Relaxed structures: P-3m1 Sb2Te(0001) on Pmc21 AlGaN2(100) [wurtzite (11-20)]

7 cells of Sb2Te(0001) on 4 of AlGaN2(100), with [1-540] along [010]; the film is strained by +2.9% and −4.8% in the plane and +1.9% along its normal. The learned potential PET-MAD placed the film on the substrate, for up to three pairs of terminations. DFT then relaxed up to 6 Å on each side of the interface, with the rest of the substrate held and the rest of the film rigid, and the same atoms of each slab alone.

The interface (48 Al, 48 Ga, 96 N, 42 Sb and 21 Te atoms), relaxed in r2SCAN+rVV10:
255
Lattice="0 10.8702 0 -10.1755 -5.4351 0 0 0 48" pbc="T T F"
N -6.941 -3.591 6.521
N -9.486 -1.843 6.522
N -4.398 -1.843 6.522
N -6.941 1.844 6.521
N -1.853 1.844 6.521
N -9.486 3.592 6.522
N -4.398 3.591 6.522
N -1.853 7.279 6.521
Al -7.726 -1.994 6.736
Al -5.182 1.993 6.733
Al -0.094 1.993 6.733
Al -7.726 3.441 6.736
Al -2.639 3.441 6.736
Al -5.182 7.428 6.733
Al -0.094 7.428 6.733
Al -2.639 8.876 6.736
Ga -10.166 -0.901 8.039
Ga -5.078 -0.901 8.039
Ga -7.622 0.9 8.038
Ga -2.534 0.9 8.038
Ga -10.166 4.534 8.039
Ga -5.078 4.534 8.039
Ga -7.622 6.335 8.038
Ga -2.534 6.335 8.038
N -9.578 -4.498 8.089
N -7.035 -0.938 8.091
N -1.947 -0.938 8.091
N -9.578 0.937 8.089
N -4.49 0.937 8.089
N -7.035 4.497 8.091
N -1.947 4.497 8.091
N -4.49 6.372 8.089
Al -10.173 -3.616 9.68
N -6.981 -3.594 9.655
N -9.526 -1.842 9.655
Al -7.63 -1.82 9.681
N -4.438 -1.842 9.655
Al -10.173 1.819 9.68
N -6.981 1.842 9.655
Al -5.085 1.819 9.68
N -1.893 1.842 9.655
N -9.526 3.593 9.655
Al -7.63 3.615 9.681
N -4.438 3.593 9.655
Al -2.542 3.615 9.681
Al -5.085 7.254 9.68
N -1.893 7.277 9.655
Al -2.542 9.05 9.681
N -9.587 -4.495 11.233
Ga -10.172 -0.914 11.229
N -7.043 -0.941 11.233
Ga -5.084 -0.914 11.229
N -1.956 -0.941 11.233
N -9.587 0.94 11.233
Ga -7.629 0.913 11.23
N -4.5 0.94 11.233
Ga -2.541 0.913 11.23
Ga -10.172 4.521 11.229
N -7.043 4.494 11.233
Ga -5.084 4.521 11.229
N -1.956 4.494 11.233
Ga -7.629 6.348 11.23
Ga -2.541 6.348 11.23
N -4.5 6.375 11.233
N -6.976 -3.581 12.798
N -9.52 -1.854 12.798
N -4.433 -1.854 12.798
Al -7.632 -1.816 12.798
Al -5.088 1.816 12.798
Al 0 1.816 12.798
N -6.976 1.854 12.798
N -1.889 1.854 12.798
N -9.52 3.581 12.798
Al -7.632 3.619 12.798
N -4.433 3.581 12.798
Al -2.544 3.619 12.798
Al -5.088 7.251 12.798
N -1.889 7.289 12.798
Al 0 7.251 12.798
Al -2.544 9.054 12.798
N -9.595 -4.491 14.369
N -7.051 -0.944 14.369
Ga -5.09 -0.915 14.369
N -1.963 -0.944 14.369
N -9.595 0.944 14.369
Ga -7.634 0.915 14.369
N -4.507 0.944 14.369
Ga -2.546 0.915 14.369
N -7.051 4.491 14.369
Ga -5.09 4.52 14.369
N -1.963 4.491 14.369
Ga -0.002 4.52 14.369
Ga -7.634 6.35 14.369
N -4.507 6.379 14.369
Ga -2.546 6.35 14.369
Ga -0.002 9.955 14.369
N -6.976 -3.581 15.94
N -9.52 -1.854 15.94
N -4.433 -1.854 15.94
Al -7.632 -1.816 15.94
Al -5.088 1.816 15.94
Al 0 1.816 15.94
N -6.976 1.854 15.94
N -1.889 1.854 15.94
N -9.52 3.581 15.94
Al -7.632 3.619 15.94
N -4.433 3.581 15.94
Al -2.544 3.619 15.94
Al -5.088 7.251 15.94
N -1.889 7.289 15.94
Al 0 7.251 15.94
Al -2.544 9.054 15.94
N -9.595 -4.491 17.51
N -7.051 -0.944 17.51
Ga -5.09 -0.915 17.51
N -1.963 -0.944 17.51
N -9.595 0.944 17.51
Ga -7.634 0.915 17.51
N -4.507 0.944 17.51
Ga -2.546 0.915 17.51
N -7.051 4.491 17.51
Ga -5.09 4.52 17.51
N -1.963 4.491 17.51
Ga -0.002 4.52 17.51
Ga -7.634 6.35 17.51
N -4.507 6.379 17.51
Ga -2.546 6.35 17.51
Ga -0.002 9.955 17.51
N -6.977 -3.583 19.078
N -9.518 -1.851 19.077
Al -7.625 -1.814 19.081
N -4.433 -1.846 19.081
Al -10.171 1.82 19.089
N -6.983 1.848 19.089
Al -5.091 1.82 19.084
Al -0.004 1.813 19.076
N -1.894 1.853 19.077
N -9.522 3.586 19.089
Al -7.633 3.618 19.085
N -4.44 3.587 19.087
Al -2.55 3.618 19.077
Al -5.086 7.254 19.077
N -1.885 7.285 19.082
Al -2.539 9.053 19.082
N -9.593 -4.496 20.632
N -7.035 -0.929 20.648
Ga -5.074 -0.893 20.646
N -1.959 -0.946 20.644
Ga -2.553 0.909 20.643
N -1.965 4.493 20.64
Ga -0.011 4.532 20.618
Ga -7.636 6.335 20.638
N -4.496 6.379 20.631
N -9.589 0.949 20.67
Ga -7.63 0.922 20.668
N -4.513 0.964 20.655
N -7.055 4.477 20.657
Ga -5.099 4.526 20.656
Ga -2.541 6.353 20.65
Ga -0.002 9.954 20.666
N -6.95 -3.572 22.192
N -9.48 -1.87 22.183
Al -7.598 -1.831 22.198
N -4.409 -1.846 22.211
Al -0.014 1.816 22.211
N -1.895 1.867 22.201
Al -2.568 3.606 22.224
Al -5.065 7.274 22.211
N -1.847 7.299 22.238
Al -10.144 1.831 22.267
N -6.985 1.842 22.276
Al -5.091 1.819 22.273
N -9.511 3.583 22.271
Al -7.627 3.626 22.281
N -4.449 3.588 22.262
Al -2.516 9.063 22.253
Ga -0.085 4.565 23.565
N -9.585 -4.455 23.718
Ga -5.051 -0.865 23.733
N -1.928 -0.893 23.744
Ga -2.61 0.86 23.701
N -1.92 4.484 23.717
Ga -5.185 4.695 23.675
Ga -2.6 6.237 23.658
Ga -7.734 6.297 23.656
N -4.428 6.41 23.698
Ga -0.07 10.091 23.727
N -6.991 -0.998 23.795
Ga -7.607 0.842 23.807
N -9.519 0.864 23.801
N -4.49 0.914 23.764
N -7.032 4.569 23.753
Sb -7.611 -2.349 25.538
Sb -0.632 6.504 25.841
Sb -2.09 2.243 26.044
Sb -3.651 -1.708 26.106
Sb -6.54 1.526 26.23
Sb -9.396 4.505 26.371
Sb -5.12 5.26 26.483
Sb -10.123 -1.534 26.998
Sb -6.07 -0.968 27.565
Sb -1.695 -0.127 27.667
Sb -8.911 2.116 27.797
Sb -4.398 2.871 27.779
Sb -7.564 6.21 27.798
Sb -3.126 6.806 27.761
Sb -9.856 -4.209 30.081
Sb -8.419 -0.343 30.101
Sb -4.061 0.442 30.115
Sb -6.985 3.573 30.071
Sb -2.633 4.337 30.088
Sb -5.49 7.431 30.072
Sb -1.168 8.22 30.119
Sb -7.914 -2.708 31.627
Sb -6.461 1.174 31.627
Sb -2.1 1.95 31.627
Sb -9.368 4.28 31.627
Sb -5.007 5.056 31.627
Sb -0.646 5.833 31.627
Sb -3.553 8.938 31.627
Te -6.029 -1.073 34.259
Te -1.669 -0.297 34.259
Te -8.937 2.033 34.259
Te -4.576 2.809 34.259
Te -0.215 3.586 34.259
Te -7.483 5.915 34.259
Te -3.122 6.691 34.259
Sb -9.892 -4.213 35.97
Sb -8.438 -0.33 35.97
Sb -4.077 0.446 35.97
Sb -6.985 3.552 35.97
Sb -2.624 4.328 35.97
Sb -5.531 7.434 35.97
Sb -1.17 8.21 35.97
Te -7.886 -2.767 37.916
Te -6.432 1.115 37.916
Te -2.071 1.891 37.916
Te -9.34 4.221 37.916
Te -4.979 4.997 37.916
Te -0.618 5.774 37.916
Te -3.525 8.879 37.916
Sb -5.898 -1.283 39.912
Sb -1.537 -0.507 39.912
Sb -8.806 1.822 39.912
Sb -4.445 2.599 39.912
Sb -0.084 3.375 39.912
Sb -7.352 5.704 39.912
Sb -2.991 6.481 39.912
Te -9.741 -4.451 41.602
Te -8.287 -0.569 41.602
Te -3.926 0.208 41.602
Te -6.834 3.314 41.602
Te -2.473 4.09 41.602
Te -5.38 7.196 41.602
Te -1.019 7.972 41.602

The strained slab of P-3m1 Sb2Te(0001) alone (42 Sb and 21 Te atoms), relaxed in r2SCAN+rVV10:
63
Lattice="0 10.8702 0 -10.1755 -5.4351 0 0 0 28.8" pbc="T T F"
Sb -7.992 -2.438 6.662
Sb -3.631 -1.665 6.663
Sb -6.539 1.444 6.663
Sb -2.177 2.218 6.662
Sb -9.446 4.55 6.661
Sb -5.085 5.325 6.663
Sb -0.724 6.102 6.662
Sb -6.033 -0.93 8.199
Sb -1.673 -0.156 8.199
Sb -8.943 2.177 8.199
Sb -4.58 2.951 8.199
Sb -0.22 3.729 8.199
Sb -7.489 6.058 8.198
Sb -3.126 6.832 8.199
Sb -9.83 -4.123 10.589
Sb -8.376 -0.24 10.589
Sb -4.015 0.536 10.589
Sb -6.923 3.642 10.589
Sb -2.562 4.418 10.589
Sb -5.469 7.524 10.589
Sb -1.108 8.3 10.589
Sb -7.87 -2.621 12.117
Sb -3.509 -1.845 12.117
Sb -6.417 1.261 12.117
Sb -2.056 2.038 12.117
Sb -9.324 4.367 12.117
Sb -4.963 5.143 12.117
Sb -0.602 5.92 12.117
Te -5.985 -0.986 14.749
Te -1.624 -0.21 14.749
Te -8.893 2.12 14.749
Te -4.532 2.896 14.749
Te -0.171 3.673 14.749
Te -7.439 6.002 14.749
Te -3.078 6.778 14.749
Sb -9.848 -4.126 16.46
Sb -8.394 -0.243 16.46
Sb -4.033 0.533 16.46
Sb -6.941 3.639 16.46
Sb -2.58 4.415 16.46
Sb -5.487 7.521 16.46
Sb -1.126 8.297 16.46
Te -7.842 -2.68 18.407
Te -6.388 1.202 18.407
Te -2.027 1.978 18.407
Te -9.296 4.308 18.407
Te -4.935 5.084 18.407
Te -0.574 5.861 18.407
Te -3.481 8.966 18.407
Sb -5.854 -1.196 20.402
Sb -1.493 -0.42 20.402
Sb -8.761 1.909 20.402
Sb -4.4 2.686 20.402
Sb -0.04 3.462 20.402
Sb -7.308 5.792 20.402
Sb -2.947 6.568 20.402
Te -9.697 -4.364 22.093
Te -8.243 -0.482 22.093
Te -3.882 0.295 22.093
Te -6.789 3.401 22.093
Te -2.429 4.177 22.093
Te -5.336 7.283 22.093
Te -0.975 8.059 22.093

The interface (48 Al, 48 Ga, 96 N, 42 Sb and 21 Te atoms), relaxed in r2SCAN+rVV10:
255
Lattice="0 10.8702 0 -10.1755 -5.4351 0 0 0 50.4" pbc="T T F"
N -9.56 -4.488 7.648
N -7.017 -0.95 7.648
N -1.93 -0.95 7.648
N -9.56 0.947 7.648
N -4.472 0.947 7.648
N -7.017 4.485 7.648
N -1.93 4.485 7.648
N -4.472 6.382 7.648
Ga -5.208 -0.74 7.827
Ga -7.752 0.736 7.827
Ga -2.664 0.736 7.827
Ga -5.208 4.695 7.827
Ga -0.12 4.695 7.827
Ga -7.752 6.171 7.827
Ga -2.664 6.171 7.827
Ga -0.12 10.13 7.827
Al -10.172 -3.599 9.155
N -6.972 -3.59 9.18
N -9.519 -1.846 9.181
Al -7.631 -1.838 9.154
N -4.431 -1.847 9.181
Al -10.172 1.836 9.155
N -6.972 1.845 9.18
Al -5.084 1.836 9.155
N -1.884 1.845 9.18
N -9.519 3.589 9.181
Al -7.631 3.597 9.154
N -4.431 3.589 9.181
Al -2.543 3.597 9.154
Al -5.084 7.271 9.155
N -1.884 7.28 9.18
Al -2.543 9.032 9.154
N -9.597 -4.483 10.757
N -7.054 -0.954 10.756
N -1.966 -0.954 10.756
Ga -5.092 -0.907 10.781
Ga -7.635 0.906 10.781
Ga -2.547 0.906 10.781
N -9.597 0.953 10.757
N -4.509 0.953 10.757
N -7.054 4.481 10.756
Ga -5.092 4.528 10.781
N -1.966 4.481 10.756
Ga -0.004 4.528 10.781
Ga -7.635 6.341 10.781
Ga -2.547 6.341 10.781
N -4.509 6.388 10.757
Ga -0.004 9.963 10.781
N -6.981 -3.585 12.33
N -9.526 -1.85 12.331
N -4.438 -1.85 12.331
Al -7.634 -1.818 12.332
Al -5.09 1.818 12.332
Al -0.002 1.818 12.332
N -6.981 1.85 12.33
N -1.894 1.85 12.33
N -9.526 3.585 12.331
Al -7.634 3.617 12.332
N -4.438 3.585 12.331
Al -2.546 3.617 12.332
Al -5.09 7.253 12.332
N -1.894 7.285 12.33
Al -0.002 7.253 12.332
Al -2.546 9.052 12.332
N -9.595 -4.491 13.9
N -7.051 -0.944 13.9
Ga -5.09 -0.915 13.9
N -1.963 -0.944 13.9
N -9.595 0.944 13.9
Ga -7.634 0.915 13.9
N -4.507 0.944 13.9
Ga -2.546 0.915 13.9
N -7.051 4.491 13.9
Ga -5.09 4.52 13.9
N -1.963 4.491 13.9
Ga -0.002 4.52 13.9
Ga -7.634 6.35 13.9
N -4.507 6.379 13.9
Ga -2.546 6.35 13.9
Ga -0.002 9.955 13.9
N -6.976 -3.581 15.47
N -9.52 -1.854 15.47
N -4.433 -1.854 15.47
Al -7.632 -1.816 15.47
Al -5.088 1.816 15.47
Al 0 1.816 15.47
N -6.976 1.854 15.47
N -1.889 1.854 15.47
N -9.52 3.581 15.47
Al -7.632 3.619 15.47
N -4.433 3.581 15.47
Al -2.544 3.619 15.47
Al -5.088 7.251 15.47
N -1.889 7.289 15.47
Al 0 7.251 15.47
Al -2.544 9.054 15.47
N -9.595 -4.491 17.041
N -7.051 -0.944 17.041
Ga -5.09 -0.915 17.041
N -1.963 -0.944 17.041
N -9.595 0.944 17.041
Ga -7.634 0.915 17.041
N -4.507 0.944 17.041
Ga -2.546 0.915 17.041
N -7.051 4.491 17.041
Ga -5.09 4.52 17.041
N -1.963 4.491 17.041
Ga -0.002 4.52 17.041
Ga -7.634 6.35 17.041
N -4.507 6.379 17.041
Ga -2.546 6.35 17.041
Ga -0.002 9.955 17.041
N -6.976 -3.581 18.612
N -9.52 -1.854 18.612
N -4.433 -1.854 18.612
Al -7.632 -1.816 18.612
Al -5.088 1.816 18.612
Al 0 1.816 18.612
N -6.976 1.854 18.612
N -1.889 1.854 18.612
N -9.52 3.581 18.612
Al -7.632 3.619 18.612
N -4.433 3.581 18.612
Al -2.544 3.619 18.612
Al -5.088 7.251 18.612
N -1.889 7.289 18.612
Al 0 7.251 18.612
Al -2.544 9.054 18.612
N -9.59 -4.494 20.181
N -7.045 -0.938 20.175
Ga -5.087 -0.917 20.182
N -1.958 -0.941 20.181
N -9.59 0.942 20.18
Ga -7.633 0.917 20.18
N -4.498 0.937 20.172
Ga -2.539 0.913 20.182
N -7.049 4.497 20.181
Ga -5.091 4.524 20.179
N -1.957 4.498 20.174
Ga 0.001 4.521 20.182
Ga -7.632 6.352 20.185
N -4.505 6.377 20.18
Ga -2.547 6.353 20.181
Ga 0.001 9.956 20.186
Al -10.169 -3.617 21.746
Al -7.629 -1.821 21.733
Al -5.083 1.823 21.719
N -6.976 1.854 21.744
Al -7.636 3.624 21.746
Al -2.543 3.619 21.727
Al -5.091 7.256 21.743
N -1.896 7.279 21.748
Al -0.005 7.261 21.738
Al -2.539 9.049 21.745
N -6.982 -3.592 21.758
N -9.522 -1.845 21.752
N -4.432 -1.847 21.752
N -1.888 1.848 21.751
N -9.527 3.596 21.761
N -4.438 3.596 21.751
N -9.576 -4.495 23.337
N -7.025 -0.926 23.295
Ga -5.073 -0.905 23.346
N -1.953 -0.941 23.33
N -9.59 0.946 23.314
Ga -7.639 0.902 23.333
N -4.476 0.936 23.298
N -7.053 4.5 23.343
N -1.948 4.504 23.31
N -4.506 6.381 23.328
Ga -10.165 -0.893 23.35
Ga -2.517 0.898 23.356
Ga -10.171 4.526 23.381
Ga -5.099 4.545 23.356
Ga -2.55 6.348 23.356
Ga -7.621 6.355 23.382
Al -5.188 1.978 24.641
Al -7.667 -1.901 24.736
Al -0.036 1.983 24.743
Al -7.731 3.47 24.75
Al -2.632 3.455 24.666
N -6.954 1.832 24.847
Al -5.149 7.386 24.768
Al -0.098 7.364 24.75
Al -2.614 8.938 24.774
N -6.945 -3.554 24.891
N -9.463 -1.805 24.875
N -4.416 -1.82 24.896
N -1.824 1.853 24.869
N -9.52 3.569 24.902
N -4.409 3.58 24.86
N -1.893 7.284 24.864
Te -6.063 -0.457 27.018
Te -10.148 0.432 27.244
Te -1.486 9.841 27.308
Te -8.876 -3.582 27.445
Te -4.314 6.568 27.389
Te -7.162 3.628 27.538
Te -2.94 2.82 27.581
Sb -6.224 -2.7 28.934
Sb -7.79 1.031 28.866
Sb -1.831 7.422 28.908
Sb -3.392 0.294 29.068
Sb -0.513 3.367 29.19
Sb -9.112 5.008 29.195
Sb -4.794 4.24 29.296
Te -4.035 -2.037 31
Te -1.173 1.07 30.985
Te -8.338 -1.246 31.097
Te -5.462 1.863 31.101
Te -9.852 2.609 31.138
Te -6.971 5.798 31.117
Te -2.524 5.029 31.162
Sb -8.914 -3.665 33.057
Sb -6.007 -0.559 33.057
Sb -3.099 2.547 33.057
Sb -7.46 3.323 33.057
Sb -0.192 5.653 33.057
Sb -4.553 6.429 33.057
Sb -1.646 9.535 33.057
Te -6.505 -2.92 34.767
Te -3.597 0.186 34.767
Te -7.958 0.963 34.767
Te -0.69 3.292 34.767
Te -5.051 4.068 34.767
Te -9.412 4.845 34.767
Te -2.144 7.174 34.767
Sb -4.028 -2.06 37.401
Sb -8.389 -1.284 37.401
Sb -1.121 1.046 37.401
Sb -5.482 1.822 37.401
Sb -9.843 2.598 37.401
Sb -2.575 4.928 37.401
Sb -6.936 5.704 37.401
Sb -8.903 -3.668 38.927
Sb -5.995 -0.562 38.927
Sb -3.088 2.543 38.927
Sb -7.449 3.32 38.927
Sb -0.181 5.649 38.927
Sb -4.542 6.426 38.927
Sb -1.634 9.531 38.927
Sb -6.532 -2.955 41.278
Sb -3.625 0.151 41.278
Sb -7.986 0.927 41.278
Sb -0.718 3.256 41.278
Sb -5.079 4.033 41.278
Sb -9.44 4.809 41.278
Sb -2.172 7.139 41.278
Sb -8.502 -1.459 42.812
Sb -1.234 0.87 42.812
Sb -5.595 1.647 42.812
Sb -9.956 2.423 42.812
Sb -2.688 4.752 42.812
Sb -7.048 5.529 42.812
Sb -4.141 8.634 42.812

The strained slab of P-3m1 Sb2Te(0001) alone (42 Sb and 21 Te atoms), relaxed in r2SCAN+rVV10:
63
Lattice="0 10.8702 0 -10.1755 -5.4351 0 0 0 28.8" pbc="T T F"
Te -8.764 -3.44 6.692
Te -5.857 -0.334 6.692
Te -2.949 2.771 6.692
Te -7.311 3.549 6.692
Te -0.043 5.878 6.692
Te -4.403 6.655 6.692
Te -1.496 9.761 6.691
Sb -6.363 -2.716 8.376
Sb -3.456 0.389 8.375
Sb -7.817 1.167 8.374
Sb -0.548 3.495 8.375
Sb -4.909 4.272 8.374
Sb -9.271 5.049 8.375
Sb -2.002 7.379 8.374
Te -3.997 -2.017 10.367
Te -8.358 -1.24 10.366
Te -1.091 1.089 10.366
Te -5.452 1.866 10.366
Te -9.812 2.642 10.366
Te -2.544 4.971 10.366
Te -6.904 5.748 10.366
Sb -8.906 -3.665 12.33
Sb -5.998 -0.559 12.33
Sb -3.091 2.547 12.33
Sb -7.452 3.323 12.33
Sb -0.184 5.652 12.33
Sb -4.545 6.429 12.33
Sb -1.637 9.535 12.33
Te -6.496 -2.92 14.041
Te -3.589 0.186 14.041
Te -7.95 0.962 14.041
Te -0.681 3.292 14.041
Te -5.042 4.068 14.041
Te -9.403 4.844 14.041
Te -2.135 7.174 14.041
Sb -4.02 -2.061 16.674
Sb -8.381 -1.284 16.674
Sb -1.113 1.045 16.674
Sb -5.473 1.822 16.674
Sb -9.834 2.598 16.674
Sb -2.566 4.928 16.674
Sb -6.927 5.704 16.674
Sb -8.894 -3.668 18.201
Sb -5.987 -0.563 18.201
Sb -3.08 2.543 18.201
Sb -7.441 3.319 18.201
Sb -0.172 5.649 18.201
Sb -4.533 6.425 18.201
Sb -1.626 9.531 18.201
Sb -6.524 -2.955 20.552
Sb -3.617 0.151 20.552
Sb -7.978 0.927 20.552
Sb -0.709 3.256 20.552
Sb -5.07 4.033 20.552
Sb -9.431 4.809 20.552
Sb -2.163 7.138 20.552
Sb -8.493 -1.46 22.086
Sb -1.225 0.87 22.086
Sb -5.586 1.646 22.086
Sb -9.947 2.423 22.086
Sb -2.679 4.752 22.086
Sb -7.04 5.528 22.086
Sb -4.133 8.634 22.086
